Relaxed structures from a DFT study of an adlayer of CoCp on Co/Si-terminated CoSi(100)

They can include metastable forms and reference structures, such as a clean host or a free molecule. Learned potentials proposed many of the starting structures, and made any amorphous part.

A slab (C10Co66H10Si64, net moment 0.4 μB), relaxed in rev-vdW-DF2 with the first 64 atoms held:
150
Lattice="12.4992 0 0 0 12.4992 0 0 0 27.5" pbc="T T F"
Co 0 2.219 6
Co 6.25 2.219 6
Co 3.125 5.344 6
Co 9.374 5.344 6
Co 0 8.469 6
Co 6.25 8.469 6
Co 3.125 11.594 6
Co 9.374 11.594 6
Si 0.983 0 6.055
Si 7.232 0 6.055
Si 4.107 3.125 6.055
Si 10.357 3.125 6.055
Si 0.983 6.25 6.055
Si 7.232 6.25 6.055
Si 4.107 9.374 6.055
Si 10.357 9.374 6.055
Si 4.687 0.58 6.874
Si 10.937 0.58 6.874
Co 2.468 1.562 6.929
Co 8.718 1.562 6.929
Si 1.562 3.704 6.874
Si 7.812 3.704 6.874
Co 5.593 4.687 6.929
Co 11.842 4.687 6.929
Si 4.687 6.829 6.874
Si 10.937 6.829 6.874
Co 2.468 7.812 6.929
Co 8.718 7.812 6.929
Si 1.562 9.954 6.874
Si 7.812 9.954 6.874
Co 5.593 10.937 6.929
Co 11.842 10.937 6.929
Co 4.687 2.468 8.21
Co 10.937 2.468 8.21
Co 1.562 5.593 8.21
Co 7.812 5.593 8.21
Co 4.687 8.718 8.21
Co 10.937 8.718 8.21
Co 1.562 11.842 8.21
Co 7.812 11.842 8.21
Si 0.58 1.562 8.264
Si 6.829 1.562 8.264
Si 3.704 4.687 8.264
Si 9.954 4.687 8.264
Si 0.58 7.812 8.264
Si 6.829 7.812 8.264
Si 3.704 10.937 8.264
Si 9.954 10.937 8.264
Co 5.344 0 9.138
Co 11.594 0 9.138
Si 3.125 0.983 9.084
Si 9.374 0.983 9.084
Co 2.219 3.125 9.138
Co 8.469 3.125 9.138
Si 0 4.107 9.084
Si 6.25 4.107 9.084
Co 5.344 6.25 9.138
Co 11.594 6.25 9.138
Si 3.125 7.232 9.084
Si 9.374 7.232 9.084
Co 2.219 9.374 9.138
Co 8.469 9.374 9.138
Si 0 10.357 9.084
Si 6.25 10.357 9.084
Co 0.012 2.224 10.426
Co 6.265 2.206 10.414
Co 3.144 5.348 10.435
Co 9.384 5.338 10.424
Co 0.012 8.474 10.426
Co 6.265 8.455 10.414
Co 3.144 11.599 10.435
Co 9.385 11.587 10.424
Si 0.988 0.023 10.5
Si 4.115 3.105 10.47
Si 10.355 3.127 10.494
Si 7.235 6.243 10.487
Si 0.988 6.272 10.499
Si 4.115 9.354 10.47
Si 10.355 9.377 10.494
Si 7.236 12.492 10.487
Si 4.692 0.554 11.332
Si 10.935 0.579 11.296
Co 8.727 1.531 11.308
Co 2.475 1.578 11.347
Si 1.562 3.713 11.305
Si 7.819 3.683 11.301
Co 5.622 4.648 11.292
Co 11.849 4.677 11.302
Si 4.69 6.803 11.332
Si 10.934 6.829 11.296
Co 2.475 7.827 11.346
Co 8.727 7.78 11.308
Si 7.819 9.933 11.301
Si 1.561 9.964 11.304
Co 5.622 10.897 11.291
Co 11.85 10.927 11.303
Co 4.737 2.464 12.587
Co 10.979 2.495 12.612
Co 1.572 5.607 12.606
Co 7.849 5.6 12.608
Co 4.737 8.714 12.586
Co 10.98 8.745 12.612
Co 7.851 11.849 12.608
Co 1.573 11.857 12.608
Si 3.773 4.613 12.718
Si 3.774 10.862 12.715
Si 6.841 1.518 12.841
Si 6.841 7.767 12.841
Si 0.614 1.581 12.861
Si 9.973 4.674 12.854
Si 0.614 7.831 12.861
Si 9.974 10.924 12.854
Co 8.454 3.06 13.405
Co 11.569 6.225 13.401
Co 8.454 9.308 13.405
Co 11.569 12.476 13.402
Si 9.463 0.944 13.468
Co 2.191 3.162 13.479
Si 6.346 4.045 13.47
Si 0.042 4.101 13.452
Co 5.339 6.163 13.458
Si 9.463 7.193 13.467
Co 2.191 9.416 13.474
Si 6.347 10.293 13.468
Si 0.043 10.353 13.457
Co 5.343 12.411 13.456
Si 3.179 1.069 13.561
Si 3.176 7.323 13.565
Co 3.135 5.423 14.689
Co 3.151 11.669 14.691
H 1.984 3.008 15.874
H 1.902 9.335 15.925
H 4.662 3.439 16.021
C 2.477 3.97 16.039
H 4.602 9.605 15.994
C 2.454 10.265 16.075
C 3.887 4.186 16.177
C 3.878 10.398 16.168
C 1.815 5.223 16.292
H 0.742 5.397 16.254
C 1.874 11.556 16.333
H 0.812 11.792 16.325
C 4.096 5.562 16.504
C 4.178 11.761 16.474
C 2.81 6.197 16.591
H 5.172 12.179 16.614
C 2.935 12.472 16.591
H 5.059 6.036 16.677
H 2.825 1.024 16.847
H 2.628 7.237 16.848

A slab (C10Co66H10Si64, net moment 0.4 μB), relaxed in rev-vdW-DF2 with the first 64 atoms held:
150
Lattice="12.4992 0 0 0 12.4992 0 0 0 27.5" pbc="T T F"
Co 0 2.219 6
Co 6.25 2.219 6
Co 3.125 5.344 6
Co 9.374 5.344 6
Co 0 8.469 6
Co 6.25 8.469 6
Co 3.125 11.594 6
Co 9.374 11.594 6
Si 0.983 0 6.055
Si 7.232 0 6.055
Si 4.107 3.125 6.055
Si 10.357 3.125 6.055
Si 0.983 6.25 6.055
Si 7.232 6.25 6.055
Si 4.107 9.374 6.055
Si 10.357 9.374 6.055
Si 4.687 0.58 6.874
Si 10.937 0.58 6.874
Co 2.468 1.562 6.929
Co 8.718 1.562 6.929
Si 1.562 3.704 6.874
Si 7.812 3.704 6.874
Co 5.593 4.687 6.929
Co 11.842 4.687 6.929
Si 4.687 6.829 6.874
Si 10.937 6.829 6.874
Co 2.468 7.812 6.929
Co 8.718 7.812 6.929
Si 1.562 9.954 6.874
Si 7.812 9.954 6.874
Co 5.593 10.937 6.929
Co 11.842 10.937 6.929
Co 4.687 2.468 8.21
Co 10.937 2.468 8.21
Co 1.562 5.593 8.21
Co 7.812 5.593 8.21
Co 4.687 8.718 8.21
Co 10.937 8.718 8.21
Co 1.562 11.842 8.21
Co 7.812 11.842 8.21
Si 0.58 1.562 8.264
Si 6.829 1.562 8.264
Si 3.704 4.687 8.264
Si 9.954 4.687 8.264
Si 0.58 7.812 8.264
Si 6.829 7.812 8.264
Si 3.704 10.937 8.264
Si 9.954 10.937 8.264
Co 5.344 0 9.138
Co 11.594 0 9.138
Si 3.125 0.983 9.084
Si 9.374 0.983 9.084
Co 2.219 3.125 9.138
Co 8.469 3.125 9.138
Si 0 4.107 9.084
Si 6.25 4.107 9.084
Co 5.344 6.25 9.138
Co 11.594 6.25 9.138
Si 3.125 7.232 9.084
Si 9.374 7.232 9.084
Co 2.219 9.374 9.138
Co 8.469 9.374 9.138
Si 0 10.357 9.084
Si 6.25 10.357 9.084
Co 0.01 2.214 10.423
Co 6.25 2.217 10.425
Co 3.133 5.349 10.424
Co 9.389 5.344 10.427
Co 0.028 8.468 10.422
Co 6.273 8.462 10.41
Co 3.146 11.587 10.434
Co 9.389 11.587 10.433
Si 0.985 -0.001 10.506
Si 7.232 0.009 10.47
Si 4.1 3.122 10.494
Si 10.355 3.123 10.488
Si 7.237 6.25 10.492
Si 0.988 6.258 10.501
Si 4.118 9.358 10.469
Si 10.371 9.371 10.495
Si 4.682 0.569 11.333
Si 10.948 0.58 11.308
Co 2.474 1.542 11.325
Co 8.716 1.555 11.296
Si 1.56 3.703 11.293
Si 7.806 3.701 11.3
Co 5.599 4.659 11.308
Co 11.856 4.658 11.299
Si 4.7 6.807 11.295
Si 10.958 6.821 11.296
Co 2.495 7.807 11.334
Co 8.737 7.799 11.319
Si 1.567 9.94 11.317
Si 7.827 9.929 11.323
Co 5.624 10.907 11.287
Co 11.867 10.921 11.322
Co 4.713 2.498 12.619
Co 10.965 2.49 12.607
Co 1.611 5.625 12.619
Co 7.854 5.612 12.61
Co 4.771 8.711 12.577
Co 11.03 8.726 12.601
Co 1.567 11.814 12.625
Co 7.815 11.876 12.577
Si 3.776 10.852 12.706
Si 9.919 10.98 12.737
Si 6.824 1.542 12.833
Si 9.984 4.658 12.845
Si 6.889 7.804 12.832
Si 0.584 1.526 12.856
Si 3.738 4.682 12.874
Si 0.644 7.811 12.875
Co 2.177 3.119 13.395
Co 8.431 3.087 13.412
Co 5.353 6.213 13.402
Co 11.601 6.187 13.395
Si 9.497 7.159 13.433
Si 3.161 1.048 13.541
Si 9.414 0.984 13.466
Si 0.082 4.069 13.456
Si 6.324 4.075 13.473
Si 3.238 7.203 13.482
Co 2.252 9.345 13.471
Co 8.501 9.3 13.498
Si 6.346 10.316 13.457
Co 5.341 12.419 13.451
Co 11.499 12.471 13.466
Si 0.103 10.312 13.57
Co 10.69 10.257 14.706
Co 3.168 11.657 14.683
H 8.18 9.053 15.687
C 9.136 9.55 15.899
H 8.593 11.732 15.915
H 2.096 9.305 16.034
H 4.76 9.759 16.077
C 2.576 10.28 16.14
C 9.33 10.956 16.112
H 10.556 7.818 16.185
C 10.37 8.888 16.245
C 3.987 10.512 16.211
C 1.915 11.543 16.337
H 0.844 11.718 16.307
C 4.198 11.907 16.445
C 2.911 0.041 16.541
C 10.669 11.158 16.561
H 5.162 12.399 16.556
H 2.728 1.097 16.726
C 11.304 9.873 16.662
H 11.111 12.121 16.807
H 12.318 9.68 17.001

A slab (C10Co66H10Si64, net moment 1 μB), relaxed in rev-vdW-DF2 with the first 64 atoms held:
150
Lattice="12.4992 0 0 0 12.4992 0 0 0 27.5" pbc="T T F"
Co 0 2.219 6
Co 6.25 2.219 6
Co 3.125 5.344 6
Co 9.374 5.344 6
Co 0 8.469 6
Co 6.25 8.469 6
Co 3.125 11.594 6
Co 9.374 11.594 6
Si 0.983 0 6.055
Si 7.232 0 6.055
Si 4.107 3.125 6.055
Si 10.357 3.125 6.055
Si 0.983 6.25 6.055
Si 7.232 6.25 6.055
Si 4.107 9.374 6.055
Si 10.357 9.374 6.055
Si 4.687 0.58 6.874
Si 10.937 0.58 6.874
Co 2.468 1.562 6.929
Co 8.718 1.562 6.929
Si 1.562 3.704 6.874
Si 7.812 3.704 6.874
Co 5.593 4.687 6.929
Co 11.842 4.687 6.929
Si 4.687 6.829 6.874
Si 10.937 6.829 6.874
Co 2.468 7.812 6.929
Co 8.718 7.812 6.929
Si 1.562 9.954 6.874
Si 7.812 9.954 6.874
Co 5.593 10.937 6.929
Co 11.842 10.937 6.929
Co 4.687 2.468 8.21
Co 10.937 2.468 8.21
Co 1.562 5.593 8.21
Co 7.812 5.593 8.21
Co 4.687 8.718 8.21
Co 10.937 8.718 8.21
Co 1.562 11.842 8.21
Co 7.812 11.842 8.21
Si 0.58 1.562 8.264
Si 6.829 1.562 8.264
Si 3.704 4.687 8.264
Si 9.954 4.687 8.264
Si 0.58 7.812 8.264
Si 6.829 7.812 8.264
Si 3.704 10.937 8.264
Si 9.954 10.937 8.264
Co 5.344 0 9.138
Co 11.594 0 9.138
Si 3.125 0.983 9.084
Si 9.374 0.983 9.084
Co 2.219 3.125 9.138
Co 8.469 3.125 9.138
Si 0 4.107 9.084
Si 6.25 4.107 9.084
Co 5.344 6.25 9.138
Co 11.594 6.25 9.138
Si 3.125 7.232 9.084
Si 9.374 7.232 9.084
Co 2.219 9.374 9.138
Co 8.469 9.374 9.138
Si 0 10.357 9.084
Si 6.25 10.357 9.084
Co 0.005 2.223 10.423
Co 6.255 2.223 10.423
Co 3.15 5.339 10.411
Co 9.4 5.339 10.411
Co 0.026 8.463 10.435
Co 6.276 8.463 10.435
Co 3.126 11.591 10.428
Co 9.376 11.591 10.428
Si 4.109 3.129 10.5
Si 10.358 3.129 10.499
Si 0.997 6.234 10.471
Si 7.246 6.233 10.471
Si 4.114 9.386 10.488
Si 10.364 9.385 10.488
Si 0.975 12.497 10.495
Si 7.224 12.497 10.495
Si 4.677 0.583 11.295
Si 10.927 0.582 11.295
Co 2.47 1.537 11.305
Co 8.719 1.537 11.306
Si 1.57 3.685 11.295
Si 7.819 3.685 11.296
Co 5.607 4.683 11.332
Co 11.857 4.682 11.332
Si 4.702 6.815 11.304
Si 10.952 6.814 11.305
Co 2.5 7.789 11.294
Co 8.75 7.788 11.295
Si 1.557 9.947 11.335
Si 7.807 9.947 11.335
Co 5.596 10.925 11.321
Co 11.846 10.925 11.322
Co 4.73 2.502 12.621
Co 10.979 2.502 12.621
Co 1.634 5.583 12.578
Co 7.884 5.582 12.579
Co 4.695 8.701 12.594
Co 10.944 8.7 12.594
Co 1.585 11.87 12.621
Co 7.835 11.87 12.621
Si 0.645 7.728 12.715
Si 6.895 7.726 12.715
Si 3.702 10.913 12.838
Si 9.952 10.912 12.838
Si 0.606 1.555 12.872
Si 6.855 1.556 12.872
Si 3.76 4.685 12.868
Si 10.01 4.685 12.869
Co 5.292 -0.001 13.398
Co 11.541 -0.001 13.399
Co 2.218 3.086 13.401
Co 8.466 3.086 13.402
Si 3.191 0.957 13.465
Si 9.441 0.957 13.465
Si 0.102 4.077 13.478
Si 6.35 4.08 13.48
Co 5.353 6.229 13.477
Co 11.606 6.226 13.478
Si 3.201 7.188 13.462
Si 9.453 7.186 13.463
Co 2.199 9.298 13.46
Co 8.45 9.296 13.46
Si 0.031 10.427 13.548
Si 6.282 10.427 13.545
Co 6.243 8.531 14.682
Co 12.49 8.53 14.684
H 11.607 6.028 15.949
H 5.223 6.098 15.967
H 7.856 6.692 16.124
H 1.698 6.786 16.135
C 5.648 7.096 16.088
C 11.968 7.05 16.076
C 0.837 7.444 16.232
C 7.04 7.404 16.229
H 10.073 8.261 16.192
H 3.833 8.427 16.209
C 11.157 8.223 16.265
C 4.912 8.318 16.275
C 0.867 8.848 16.512
C 7.16 8.803 16.499
C 12.011 9.324 16.547
C 5.839 9.364 16.543
H 8.085 9.351 16.668
H 1.754 9.452 16.692
H 11.696 10.346 16.742
H 5.591 10.405 16.736

A slab (C15Co67H15Si64, net moment 0.7 μB), relaxed in rev-vdW-DF2 with the first 64 atoms held:
161
Lattice="12.4992 0 0 0 12.4992 0 0 0 27.5" pbc="T T F"
Co 0 2.219 6
Co 6.25 2.219 6
Co 3.125 5.344 6
Co 9.374 5.344 6
Co 0 8.469 6
Co 6.25 8.469 6
Co 3.125 11.594 6
Co 9.374 11.594 6
Si 0.983 0 6.055
Si 7.232 0 6.055
Si 4.107 3.125 6.055
Si 10.357 3.125 6.055
Si 0.983 6.25 6.055
Si 7.232 6.25 6.055
Si 4.107 9.374 6.055
Si 10.357 9.374 6.055
Si 4.687 0.58 6.874
Si 10.937 0.58 6.874
Co 2.468 1.562 6.929
Co 8.718 1.562 6.929
Si 1.562 3.704 6.874
Si 7.812 3.704 6.874
Co 5.593 4.687 6.929
Co 11.842 4.687 6.929
Si 4.687 6.829 6.874
Si 10.937 6.829 6.874
Co 2.468 7.812 6.929
Co 8.718 7.812 6.929
Si 1.562 9.954 6.874
Si 7.812 9.954 6.874
Co 5.593 10.937 6.929
Co 11.842 10.937 6.929
Co 4.687 2.468 8.21
Co 10.937 2.468 8.21
Co 1.562 5.593 8.21
Co 7.812 5.593 8.21
Co 4.687 8.718 8.21
Co 10.937 8.718 8.21
Co 1.562 11.842 8.21
Co 7.812 11.842 8.21
Si 0.58 1.562 8.264
Si 6.829 1.562 8.264
Si 3.704 4.687 8.264
Si 9.954 4.687 8.264
Si 0.58 7.812 8.264
Si 6.829 7.812 8.264
Si 3.704 10.937 8.264
Si 9.954 10.937 8.264
Co 5.344 0 9.138
Co 11.594 0 9.138
Si 3.125 0.983 9.084
Si 9.374 0.983 9.084
Co 2.219 3.125 9.138
Co 8.469 3.125 9.138
Si 0 4.107 9.084
Si 6.25 4.107 9.084
Co 5.344 6.25 9.138
Co 11.594 6.25 9.138
Si 3.125 7.232 9.084
Si 9.374 7.232 9.084
Co 2.219 9.374 9.138
Co 8.469 9.374 9.138
Si 0 10.357 9.084
Si 6.25 10.357 9.084
Co 0.011 2.217 10.423
Co 6.262 2.21 10.411
Co 3.144 5.347 10.435
Co 9.391 5.342 10.426
Co 0.025 8.473 10.424
Co 6.264 8.457 10.411
Co 3.141 11.595 10.434
Co 9.385 11.585 10.431
Si 0.985 0.011 10.51
Si 7.233 0.004 10.469
Si 4.112 3.105 10.471
Si 10.356 3.124 10.488
Si 7.238 6.248 10.487
Si 0.993 6.27 10.5
Si 4.114 9.353 10.468
Si 10.366 9.374 10.494
Si 4.687 0.556 11.325
Si 10.945 0.581 11.306
Co 8.719 1.549 11.294
Si 1.562 3.704 11.303
Si 7.814 3.693 11.299
Co 5.619 4.649 11.29
Co 11.854 4.667 11.295
Si 4.695 6.8 11.33
Si 10.949 6.827 11.292
Co 2.49 7.822 11.348
Co 8.725 7.798 11.318
Si 7.819 9.922 11.324
Si 1.559 9.956 11.315
Co 5.618 10.899 11.286
Co 11.861 10.927 11.317
Co 2.468 1.568 11.35
Co 4.731 2.463 12.585
Co 10.967 2.489 12.607
Co 1.574 5.597 12.606
Co 7.848 5.606 12.606
Co 4.753 8.715 12.584
Co 11.017 8.731 12.599
Co 1.563 11.838 12.627
Co 7.81 11.868 12.576
Si 3.772 4.607 12.723
Si 3.772 10.868 12.706
Si 9.911 10.975 12.737
Si 6.838 1.536 12.84
Si 9.98 4.666 12.848
Si 6.857 7.78 12.832
Si 0.589 1.544 12.868
Si 0.633 7.827 12.87
Co 8.442 3.081 13.411
Si 0.043 4.078 13.441
Co 11.586 6.203 13.394
Si 9.485 7.161 13.43
Si 9.412 0.981 13.467
Co 2.18 3.145 13.474
Si 6.34 4.052 13.469
Co 5.348 6.169 13.454
Co 8.481 9.29 13.499
Co 2.222 9.4 13.478
Si 6.333 10.306 13.456
Co 5.344 12.419 13.452
Co 11.493 12.479 13.466
Si 3.172 1.058 13.555
Si 3.195 7.314 13.561
Si 0.081 10.332 13.556
Co 3.141 5.421 14.693
Co 10.678 10.263 14.709
Co 3.175 11.664 14.693
H 8.168 9.057 15.687
H 1.974 3.007 15.866
H 1.957 9.326 15.92
C 9.123 9.555 15.902
H 8.579 11.736 15.912
H 4.655 3.418 16.014
C 2.474 3.965 16.037
H 4.651 9.603 15.976
C 2.504 10.258 16.08
C 9.316 10.961 16.113
C 3.885 4.17 16.175
H 10.545 7.824 16.187
C 10.358 8.894 16.249
C 3.928 10.395 16.162
C 1.821 5.223 16.294
H 0.749 5.404 16.255
C 1.924 11.55 16.347
H 0.866 11.791 16.333
C 4.104 5.543 16.507
C 4.228 11.758 16.466
C 2.823 6.187 16.598
C 10.655 11.164 16.562
H 5.223 12.178 16.597
C 2.985 12.466 16.599
H 5.072 6.009 16.68
C 11.292 9.88 16.666
H 11.096 12.128 16.806
H 2.876 1.018 16.853
H 2.651 7.229 16.858
H 12.306 9.691 17.007

A slab (C15Co67H15Si64, net moment 1.2 μB), relaxed in rev-vdW-DF2 with the first 64 atoms held:
161
Lattice="12.4992 0 0 0 12.4992 0 0 0 27.5" pbc="T T F"
Co 0 2.219 6
Co 6.25 2.219 6
Co 3.125 5.344 6
Co 9.374 5.344 6
Co 0 8.469 6
Co 6.25 8.469 6
Co 3.125 11.594 6
Co 9.374 11.594 6
Si 0.983 0 6.055
Si 7.232 0 6.055
Si 4.107 3.125 6.055
Si 10.357 3.125 6.055
Si 0.983 6.25 6.055
Si 7.232 6.25 6.055
Si 4.107 9.374 6.055
Si 10.357 9.374 6.055
Si 4.687 0.58 6.874
Si 10.937 0.58 6.874
Co 2.468 1.562 6.929
Co 8.718 1.562 6.929
Si 1.562 3.704 6.874
Si 7.812 3.704 6.874
Co 5.593 4.687 6.929
Co 11.842 4.687 6.929
Si 4.687 6.829 6.874
Si 10.937 6.829 6.874
Co 2.468 7.812 6.929
Co 8.718 7.812 6.929
Si 1.562 9.954 6.874
Si 7.812 9.954 6.874
Co 5.593 10.937 6.929
Co 11.842 10.937 6.929
Co 4.687 2.468 8.21
Co 10.937 2.468 8.21
Co 1.562 5.593 8.21
Co 7.812 5.593 8.21
Co 4.687 8.718 8.21
Co 10.937 8.718 8.21
Co 1.562 11.842 8.21
Co 7.812 11.842 8.21
Si 0.58 1.562 8.264
Si 6.829 1.562 8.264
Si 3.704 4.687 8.264
Si 9.954 4.687 8.264
Si 0.58 7.812 8.264
Si 6.829 7.812 8.264
Si 3.704 10.937 8.264
Si 9.954 10.937 8.264
Co 5.344 0 9.138
Co 11.594 0 9.138
Si 3.125 0.983 9.084
Si 9.374 0.983 9.084
Co 2.219 3.125 9.138
Co 8.469 3.125 9.138
Si 0 4.107 9.084
Si 6.25 4.107 9.084
Co 5.344 6.25 9.138
Co 11.594 6.25 9.138
Si 3.125 7.232 9.084
Si 9.374 7.232 9.084
Co 2.219 9.374 9.138
Co 8.469 9.374 9.138
Si 0 10.357 9.084
Si 6.25 10.357 9.084
Co 0.022 2.221 10.435
Co 6.271 2.211 10.434
Co 3.139 5.335 10.414
Co 9.377 5.344 10.428
Co 0.016 8.471 10.435
Co 6.256 8.47 10.422
Co 3.141 11.584 10.413
Co 9.398 11.593 10.412
Si 4.115 3.13 10.488
Si 10.364 3.146 10.491
Si 0.987 6.231 10.47
Si 7.226 6.248 10.495
Si 4.11 9.378 10.492
Si 10.364 9.392 10.499
Si 0.993 12.48 10.471
Si 7.241 12.486 10.47
Si 4.694 0.559 11.305
Si 10.944 0.579 11.303
Co 2.494 1.531 11.293
Co 8.742 1.545 11.29
Si 1.563 3.684 11.326
Si 7.804 3.698 11.332
Co 5.601 4.669 11.32
Co 11.839 4.701 11.345
Si 4.685 6.824 11.294
Si 10.929 6.832 11.306
Co 2.489 7.779 11.289
Co 8.718 7.794 11.3
Si 1.564 9.93 11.331
Si 7.812 9.94 11.29
Co 5.596 10.93 11.329
Co 11.854 10.946 11.347
Co 4.69 2.442 12.597
Co 10.94 2.474 12.595
Co 1.604 5.588 12.585
Co 7.838 5.621 12.623
Co 4.722 8.744 12.614
Co 10.942 8.723 12.609
Co 1.617 11.839 12.589
Co 7.873 11.836 12.575
Si 0.64 1.494 12.72
Si 6.885 1.472 12.718
Si 0.639 7.73 12.718
Si 3.714 4.659 12.843
Si 9.958 4.68 12.844
Si 6.848 7.814 12.873
Si 3.728 10.909 12.855
Si 9.999 10.95 12.865
Co 5.302 6.243 13.398
Si 9.399 7.218 13.45
Co 8.451 9.351 13.398
Co 11.576 0.03 13.483
Si 3.186 0.928 13.459
Si 9.434 0.955 13.454
Co 2.201 3.05 13.46
Co 8.442 3.058 13.458
Si 6.282 4.175 13.548
Co 11.544 6.274 13.483
Si 3.206 7.186 13.464
Co 2.211 9.295 13.458
Si 6.342 10.326 13.473
Co 5.333 12.463 13.478
Si 0.044 4.188 13.554
Si 0.058 10.44 13.564
Co 6.236 2.28 14.685
Co 12.494 2.298 14.697
Co 0.012 8.542 14.69
H 11.339 6.11 15.816
H 5.309 12.287 15.935
H 11.443 12.323 15.852
C 11.878 0.811 16.029
H 1.52 6.514 15.978
C 11.839 7.065 16.003
H 1.587 0.395 16.066
H 7.912 0.502 16.127
C 5.688 0.804 16.07
C 0.772 1.103 16.202
C 7.062 1.174 16.23
H 3.813 2.048 16.181
H 10.068 2.143 16.194
C 0.752 7.265 16.152
H 10.117 8.504 16.245
C 4.895 1.99 16.261
C 11.146 2.027 16.268
C 11.188 8.319 16.284
C 0.895 2.488 16.538
C 7.114 2.575 16.515
C 5.768 3.074 16.55
C 0.971 8.631 16.51
C 12.076 3.052 16.596
C 12.19 9.275 16.609
H 1.82 3.022 16.744
H 8.011 3.163 16.698
H 5.47 4.102 16.746
H 1.939 9.093 16.695
H 11.833 4.08 16.85
H 12.019 10.311 16.891

A slab (C15Co67H15Si64, net moment 1.2 μB), relaxed in rev-vdW-DF2 with the first 64 atoms held:
161
Lattice="12.4992 0 0 0 12.4992 0 0 0 27.5" pbc="T T F"
Co 0 2.219 6
Co 6.25 2.219 6
Co 3.125 5.344 6
Co 9.374 5.344 6
Co 0 8.469 6
Co 6.25 8.469 6
Co 3.125 11.594 6
Co 9.374 11.594 6
Si 0.983 0 6.055
Si 7.232 0 6.055
Si 4.107 3.125 6.055
Si 10.357 3.125 6.055
Si 0.983 6.25 6.055
Si 7.232 6.25 6.055
Si 4.107 9.374 6.055
Si 10.357 9.374 6.055
Si 4.687 0.58 6.874
Si 10.937 0.58 6.874
Co 2.468 1.562 6.929
Co 8.718 1.562 6.929
Si 1.562 3.704 6.874
Si 7.812 3.704 6.874
Co 5.593 4.687 6.929
Co 11.842 4.687 6.929
Si 4.687 6.829 6.874
Si 10.937 6.829 6.874
Co 2.468 7.812 6.929
Co 8.718 7.812 6.929
Si 1.562 9.954 6.874
Si 7.812 9.954 6.874
Co 5.593 10.937 6.929
Co 11.842 10.937 6.929
Co 4.687 2.468 8.21
Co 10.937 2.468 8.21
Co 1.562 5.593 8.21
Co 7.812 5.593 8.21
Co 4.687 8.718 8.21
Co 10.937 8.718 8.21
Co 1.562 11.842 8.21
Co 7.812 11.842 8.21
Si 0.58 1.562 8.264
Si 6.829 1.562 8.264
Si 3.704 4.687 8.264
Si 9.954 4.687 8.264
Si 0.58 7.812 8.264
Si 6.829 7.812 8.264
Si 3.704 10.937 8.264
Si 9.954 10.937 8.264
Co 5.344 0 9.138
Co 11.594 0 9.138
Si 3.125 0.983 9.084
Si 9.374 0.983 9.084
Co 2.219 3.125 9.138
Co 8.469 3.125 9.138
Si 0 4.107 9.084
Si 6.25 4.107 9.084
Co 5.344 6.25 9.138
Co 11.594 6.25 9.138
Si 3.125 7.232 9.084
Si 9.374 7.232 9.084
Co 2.219 9.374 9.138
Co 8.469 9.374 9.138
Si 0 10.357 9.084
Si 6.25 10.357 9.084
Co 0.002 2.22 10.428
Co 6.264 2.21 10.414
Co 3.14 5.346 10.435
Co 9.381 5.346 10.422
Co 0.023 8.468 10.412
Co 6.266 8.459 10.413
Co 3.146 11.595 10.435
Co 9.396 11.585 10.434
Si 0.989 0.021 10.491
Si 7.24 0.006 10.488
Si 4.112 3.106 10.47
Si 10.351 3.123 10.495
Si 0.989 6.267 10.499
Si 7.235 6.253 10.492
Si 4.117 9.355 10.471
Si 10.366 9.361 10.47
Si 4.687 0.56 11.326
Si 10.929 0.573 11.332
Co 8.726 1.544 11.321
Co 2.465 1.576 11.345
Si 1.554 3.707 11.306
Si 7.811 3.699 11.294
Co 5.614 4.654 11.289
Co 11.843 4.669 11.301
Si 4.689 6.805 11.331
Si 10.937 6.815 11.29
Co 2.479 7.821 11.347
Co 8.721 7.805 11.33
Si 7.819 9.933 11.305
Si 1.57 9.953 11.303
Co 5.618 10.906 11.292
Co 11.867 10.919 11.29
Co 4.728 2.464 12.585
Co 10.963 2.496 12.623
Co 1.567 5.598 12.609
Co 7.847 5.619 12.614
Co 4.741 8.714 12.588
Co 10.998 8.711 12.575
Co 1.566 11.848 12.595
Co 7.815 11.817 12.597
Si 3.764 4.605 12.718
Si 10.01 10.846 12.717
Si 3.764 10.869 12.72
Si 6.839 1.534 12.843
Si 0.583 1.555 12.845
Si 9.973 4.689 12.873
Si 0.625 7.825 12.865
Si 6.852 7.784 12.854
Co 8.427 3.117 13.399
Co 11.576 6.226 13.398
Si 9.407 1.049 13.549
Co 2.17 3.149 13.481
Si 0.025 4.093 13.451
Si 6.331 4.06 13.464
Co 5.336 6.17 13.458
Si 9.466 7.202 13.473
Co 8.455 9.339 13.479
Co 2.203 9.403 13.484
Si 0.06 10.329 13.454
Si 6.308 10.303 13.458
Co 5.326 12.425 13.46
Co 11.568 12.432 13.458
Si 3.169 1.063 13.555
Si 3.183 7.314 13.563
Co 3.138 5.416 14.69
Co 3.119 11.672 14.696
Co 9.363 11.652 14.684
H 1.971 2.984 15.822
H 2.091 9.184 15.845
H 8.373 9.177 15.921
H 4.65 3.392 15.978
C 2.47 3.94 16.008
C 2.515 10.176 16.025
H 4.728 9.784 16.068
H 10.995 9.818 16.11
C 8.78 10.181 16.058
C 3.882 4.142 16.153
C 3.904 10.483 16.201
C 10.164 10.512 16.22
H 0.69 11.487 16.187
H 6.94 11.477 16.18
C 1.818 5.194 16.288
H 0.746 5.377 16.252
C 1.769 11.384 16.263
C 8.02 11.388 16.26
C 4.101 5.508 16.509
C 4.011 11.869 16.541
C 10.255 11.909 16.514
C 2.82 6.151 16.61
C 2.686 12.418 16.596
C 8.924 12.445 16.555
H 5.068 5.972 16.69
H 11.168 12.47 16.701
H 2.431 0.944 16.85
H 8.655 0.98 16.76
H 4.93 12.412 16.75
H 2.648 7.187 16.892
